Relaxed structures: amorphous Fe59Ni28Nb13

A learned potential made each cell by melting and quenching, and DFT then relaxed it at 0 K.

A cell of the glass, with its volume free (Fe57Nb12Ni27), relaxed in r2SCAN:
96
Lattice="10.6023 0 0 0 10.6023 0 0 0 10.6023" pbc="T T T"
Fe 9.189 3.8 0.119
Nb 4.887 4.289 0.263
Fe 2.841 2.509 0.441
Fe 3.573 0.014 0.566
Fe 3.122 6.425 0.636
Fe 1.014 0.553 0.67
Nb 8.958 1.416 0.767
Fe 8.278 9.615 0.76
Ni 6.811 2.765 1.148
Fe 1.967 8.869 1.177
Fe 6.28 0.204 1.266
Fe 0.609 2.828 1.483
Fe 0.884 6.773 1.461
Fe 4.525 8.541 1.495
Nb 7.523 5.283 1.558
Fe 9.17 7.4 1.828
Ni 6.721 8.008 1.83
Fe 10.248 4.886 1.965
Ni 5.028 6.187 2.033
Ni 10.227 9.715 2.168
Nb 4.657 1.918 2.34
Nb 2.628 4.489 2.283
Fe 2.21 1.218 2.782
Ni 8.771 3.11 2.787
Ni 2.867 7.186 2.886
Ni 5.638 4.065 3.008
Ni 8.161 0.491 3.09
Fe 10.449 1.198 3.105
Ni 3.356 9.733 3.249
Fe 0.69 8.104 3.437
Fe 5.755 10.096 3.511
Fe 6.925 6.421 3.703
Ni 0.468 3.479 3.802
Fe 9.414 6.062 3.791
Nb 8.312 8.694 3.843
Fe 4.978 7.768 3.911
Ni 6.626 2.011 4.009
Fe 4.178 5.5 4.176
Fe 2.949 3.29 4.431
Fe 1.361 5.665 4.425
Fe 7.438 4.27 4.671
Fe 3.896 1.101 4.837
Fe 1.718 9.702 4.999
Ni 9.915 10.264 4.965
Fe 1.258 1.461 5.157
Nb 9.265 2.206 5.334
Fe 2.74 7.467 5.25
Fe 7.157 0.095 5.456
Ni 5.175 3.43 5.562
Ni 9.707 4.726 5.623
Fe 10.571 7.525 5.617
Ni 6.494 8.203 5.622
Fe 5.879 5.942 5.916
Fe 8.283 6.56 5.855
Nb 4.389 9.437 5.876
Fe 1.079 3.783 6.133
Ni 8.593 8.814 6.479
Fe 7.216 2.353 6.628
Nb 3.431 5.116 6.561
Ni 2.977 2.516 6.691
Fe 2.516 0.192 6.945
Ni 8.797 0.488 7.212
Fe 7.626 4.607 7.159
Fe 1.169 6.196 7.218
Nb 5.122 1.408 7.313
Ni 0.446 1.762 7.447
Nb 0.239 9.468 7.389
Fe 2.571 8.203 7.536
Ni 6.48 9.657 7.56
Fe 4.868 7.598 7.775
Fe 7.163 7.172 7.984
Nb 10.022 4.541 8.203
Ni 5.53 5.211 8.242
Ni 9.609 7.209 8.172
Ni 1.864 3.839 8.364
Ni 8.799 2.417 8.616
Fe 4.246 10.08 8.594
Ni 4.1 3.345 8.731
Fe 8.436 9.218 8.867
Fe 2.609 1.423 8.999
Fe 3.252 5.84 8.967
Fe 6.598 3.114 9.067
Fe 10.017 0.367 9.327
Fe 7.202 0.661 9.369
Fe 1.813 9.781 9.398
Ni 7.59 5.24 9.533
Fe 1.302 7.229 9.54
Fe 0.451 2.481 9.752
Fe 3.619 8.245 9.866
Fe 6.013 9.136 10
Fe 5.053 1.54 10.145
Ni 5.533 6.714 10.204
Fe 9.807 6.108 10.377
Fe 7.854 7.439 10.359
Fe 10.311 8.716 10.438
Fe 1.28 4.761 10.504

A cell of the glass, with its volume free (Fe59Nb14Ni28), relaxed in r2SCAN:
101
Lattice="10.7983 0 0 0 10.7983 0 0 0 10.7983" pbc="T T T"
Fe 0.557 5.266 0.042
Fe 8.83 2.314 0.109
Ni 3.007 5.715 0.065
Fe 0.704 1.252 0.231
Fe 2.129 3.432 0.364
Fe 5 10.042 0.373
Ni 6.804 5.916 0.521
Fe 3.404 1.368 0.631
Fe 3.118 8.418 0.568
Fe 7.334 8.537 0.668
Fe 9.33 10.774 0.74
Fe 5.719 1.803 1.201
Nb 4.918 4.453 1.197
Fe 9.744 8.526 1.282
Ni 7.579 3.904 1.466
Nb 1.124 9.892 1.589
Nb 10.504 3.562 1.693
Fe 1.24 6.914 1.698
Nb 9.046 6.144 1.831
Fe 7.902 1.638 2.205
Ni 3.755 6.593 2.176
Fe 5.306 8.295 2.179
Fe 6.673 10.397 2.227
Fe 2.156 4.631 2.38
Fe 1.866 1.882 2.485
Fe 10.294 1.25 2.563
Fe 3.963 10.774 2.601
Ni 4.066 2.667 2.803
Fe 6.513 5.973 2.962
Ni 7.7 8.232 3.134
Ni 2.715 8.594 3.146
Fe 9.088 10.05 3.051
Ni 6.358 3.379 3.431
Fe 10.666 7.951 3.499
Fe 8.596 4.05 3.682
Fe 4.425 4.928 3.783
Fe 0.049 5.147 3.828
Ni 5.771 1.174 3.917
Fe 1.443 10.681 3.868
Ni 5.553 9.537 4.224
Fe 8.578 1.764 4.399
Fe 8.648 6.369 4.384
Fe 2.544 3.75 4.527
Nb 2.201 6.508 4.461
Fe 4.763 7.211 4.559
Fe 3.174 1.36 4.67
Nb 0.355 2.546 4.682
Ni 10.185 10.755 4.95
Ni 4.821 3.071 5.267
Ni 9.217 8.558 5.341
Ni 6.846 7.82 5.359
Nb 3.437 9.76 5.381
Nb 7.528 10.487 5.395
Nb 6.536 5.123 5.501
Fe 0.922 8.746 5.547
Fe 10.574 6.52 5.785
Fe 9.253 4.168 6.029
Fe 7.161 2.587 6.187
Ni 1.15 4.586 6.246
Fe 1.251 0.553 6.252
Fe 5.266 1.023 6.312
Fe 9.378 1.511 6.631
Fe 3.569 7.682 6.611
Nb 3.786 5.109 6.693
Fe 2.79 2.634 6.775
Fe 8.343 6.563 6.751
Ni 5.525 9.548 6.906
Fe 1.537 6.655 7.326
Fe 9.899 10.048 7.285
Ni 7.816 8.783 7.369
Fe 0.429 2.801 7.484
Fe 5.73 7.12 7.522
Ni 3.292 0.338 7.576
Ni 5.359 3.24 7.672
Ni 7.403 0.429 7.897
Ni 7.35 4.693 7.898
Ni 10.104 7.812 7.936
Nb 1.713 9.126 7.913
Nb 10.256 5.249 8.314
Ni 8.79 2.962 8.399
Ni 0.83 0.644 8.523
Ni 2.056 4.564 8.738
Fe 3.42 6.765 8.839
Fe 4.119 9.063 8.847
Fe 5.3 5.248 9.126
Fe 9.464 0.837 9.18
Nb 5.106 1.037 9.151
Fe 2.432 2.098 9.172
Nb 7.662 6.855 9.227
Fe 6.378 9.279 9.21
Fe 8.714 9.335 9.548
Ni 0.057 3.135 9.778
Fe 1.306 7.36 9.845
Fe 6.757 3.326 9.938
Ni 4.202 3.356 9.881
Fe 0.152 9.581 9.967
Fe 2.567 10.473 10.039
Fe 9.868 7.086 10.288
Ni 8.848 4.71 10.367
Fe 7.209 0.433 10.541
Fe 5.146 7.413 10.504

A cell of the glass, with its volume free (Fe58Nb12Ni28), relaxed in r2SCAN:
98
Lattice="10.6713 0 0 0 10.6713 0 0 0 10.6713" pbc="T T T"
Nb 10.209 5.747 0.012
Ni 8.683 3.587 0.27
Ni 8.503 7.635 0.286
Ni 2.304 1.572 0.448
Ni 5.773 8.522 0.414
Fe 6.216 6.219 0.478
Fe 7.832 1.394 0.593
Nb 3.948 10.241 0.793
Fe 6.346 3.6 1.035
Nb 1.698 8.129 1.114
Ni 4.271 4.941 1.325
Ni 1.764 5.49 1.317
Fe 7.578 9.781 1.26
Nb 10.319 1.646 1.509
Fe 8.255 5.532 1.678
Fe 10.035 9.421 1.715
Fe 6.005 1.106 1.866
Ni 4 2.58 1.985
Fe 4.517 7.26 2.01
Ni 10.268 4.298 2.079
Ni 1.697 3.191 2.161
Fe 1.721 0.104 2.316
Ni 7.164 7.629 2.271
Fe 8.081 3.156 2.655
Fe 10.096 6.939 2.738
Fe 6.272 5.319 2.87
Fe 5.891 9.613 2.996
Fe 8.284 0.805 3.103
Fe 3.399 9.028 3.141
Ni 2.32 6.875 3.228
Fe 4.178 0.659 3.433
Fe 8.45 9.183 3.637
Fe 0.859 8.783 3.654
Nb 3.799 4.99 3.761
Fe 10.431 2.579 3.885
Fe 0.972 4.896 3.855
Fe 10.633 0.243 4.01
Nb 5.673 2.716 3.965
Fe 9.136 4.693 4.255
Fe 8.062 6.735 4.319
Nb 2.43 2.537 4.412
Nb 5.549 7.443 4.405
Ni 2.348 10.499 4.748
Fe 6.64 0.493 4.963
Ni 0.843 6.971 5.031
Fe 8.353 2.435 5.061
Fe 6.669 4.772 5.146
Fe 4.711 9.787 5.222
Fe 2.956 7.898 5.428
Ni 9.535 8.163 5.387
Ni 9.166 0.005 5.785
Ni 4.381 3.739 5.95
Fe 4.041 1.257 6.044
Fe 2.179 5.258 6.021
Fe 0.168 3.617 6.066
Fe 7.281 9.132 6.059
Fe 0.737 9.412 6.127
Fe 9.912 5.906 6.22
Fe 4.642 6.108 6.24
Ni 1.022 1.211 6.26
Fe 6.44 2.369 6.543
Fe 7.292 6.694 6.806
Fe 8.31 4.235 6.893
Ni 5.222 8.321 6.946
Fe 2.448 3.037 7.124
Fe 3.005 9.723 7.064
Fe 9.415 1.923 7.176
Fe 6.025 4.579 7.526
Ni 0.807 7.412 7.457
Fe 5.523 0.08 7.605
Fe 9.346 8.774 7.621
Ni 3.21 7.35 7.829
Fe 7.988 0.195 7.953
Ni 4.589 2.662 8.144
Fe 0.887 4.813 8.091
Fe 3.557 5.023 8.128
Fe 0.189 10.553 8.193
Ni 9.369 6.487 8.448
Fe 0.885 2.256 8.619
Ni 9.565 3.87 8.749
Fe 5.457 6.651 8.666
Nb 2.998 0.835 8.812
Nb 7.199 8.441 8.939
Nb 7.065 2.482 9.039
Ni 4.487 9.081 9.115
Fe 2.151 8.947 9.294
Fe 7.574 5.304 9.421
Fe 9.58 1.608 9.635
Fe 1.643 6.497 9.553
Fe 5.25 4.404 9.786
Fe 10.504 8.311 9.767
Ni 6.269 0.009 9.983
Ni 8.979 10.065 10.088
Nb 2.821 3.825 10.225
Fe 3.795 6.767 10.4
Ni 4.787 1.955 10.452
Ni 0.473 3.444 10.612
Fe 0.873 10.504 10.569

A cell of the glass, with its volume free (Fe60Nb14Ni28), relaxed in r2SCAN:
102
Lattice="10.8345 0 0 0 10.8345 0 0 0 10.8345" pbc="T T T"
Ni 4.688 2.211 0.017
Fe 8.191 10.065 0.009
Fe 8.712 1.661 0.127
Ni 2.077 5.075 0.121
Ni 5.42 8.505 0.063
Ni 5.757 6.175 0.168
Fe 9.959 6.588 0.275
Fe 10.822 0.057 0.386
Fe 9.186 4.026 0.489
Fe 4.264 4.466 0.509
Fe 7.669 7.711 0.571
Fe 6.511 1.06 1.036
Ni 2.528 2.845 1.08
Fe 3.36 6.952 1.074
Fe 9.945 8.813 1.434
Fe 0.379 4.546 1.55
Fe 7.386 5.212 1.478
Fe 10.377 2.121 1.736
Nb 4.21 0.415 1.848
Fe 0.984 6.843 1.839
Fe 1.639 9.151 1.79
Fe 1.725 0.808 1.918
Ni 6.606 9.736 1.892
Ni 8.724 0.25 2.067
Fe 7.786 2.637 2.247
Ni 4.27 8.776 2.201
Fe 5.327 3.18 2.279
Ni 4.988 5.698 2.467
Ni 6.48 7.454 2.618
Nb 9.156 6.59 2.799
Nb 2.8 4.724 2.86
Ni 0.007 10.591 3.036
Fe 9.401 4.058 3.196
Fe 0.889 3.015 3.385
Fe 8.5 9.072 3.441
Ni 3.131 2.158 3.467
Fe 2.74 7.394 3.534
Ni 0.429 8.364 3.736
Fe 6.838 5.073 3.778
Ni 5.48 1.528 3.938
Fe 9.556 1.597 4.018
Fe 0.544 5.581 4.012
Fe 2.614 9.999 3.95
Fe 7.441 0.414 4.132
Nb 5.535 9.471 4.265
Fe 7.563 2.988 4.64
Fe 4.848 6.767 4.609
Fe 4.672 3.792 4.688
Fe 1.082 1.165 4.842
Fe 7.35 7.273 4.79
Fe 8.848 5.339 5.226
Ni 9.827 10.372 5.217
Fe 10.321 3.38 5.421
Fe 3.007 5.518 5.413
Nb 3.657 1.017 5.639
Fe 2.007 3.375 5.579
Nb 9.917 7.698 5.562
Fe 1.838 7.477 5.85
Fe 7.738 9.426 5.864
Fe 3.713 9.022 6.081
Fe 5.998 2.361 6.298
Ni 0.474 5.474 6.271
Nb 1.204 9.934 6.349
Nb 6.284 5.245 6.447
Fe 5.862 8.06 6.543
Nb 8.153 0.989 6.768
Ni 8.4 3.512 6.751
Fe 5.666 10.662 6.905
Fe 10.652 1.326 7.058
Ni 3.953 3.851 7.06
Fe 4.08 6.667 7.209
Fe 8.065 7.218 7.183
Ni 9.652 9.445 7.533
Ni 2.105 1.878 7.642
Ni 0.289 3.547 7.692
Fe 9.432 5.351 7.739
Fe 0.079 7.321 7.993
Ni 3.279 10.589 7.988
Nb 2.043 5.393 8.22
Fe 2.246 8.26 8.185
Nb 4.602 1.839 8.375
Fe 6.745 3.471 8.367
Fe 4.638 8.815 8.517
Nb 7.183 9.455 8.553
Ni 6.191 6.988 8.795
Fe 1.003 10.723 8.795
Fe 9.017 2.976 8.964
Fe 4.961 4.85 9.034
Fe 9.455 0.383 9.083
Fe 6.997 1.2 9.295
Ni 8.796 7.705 9.327
Ni 2.948 3.371 9.473
Ni 3.795 6.869 9.633
Ni 10.743 4.989 9.672
Fe 7.828 5.457 9.714
Fe 10.74 8.905 9.94
Nb 0.499 2.461 10.078
Fe 5.118 10.674 10.053
Fe 2.691 1.006 10.191
Ni 1.364 7.081 10.155
Nb 2.793 9.351 10.498
Fe 6.762 3.399 10.755
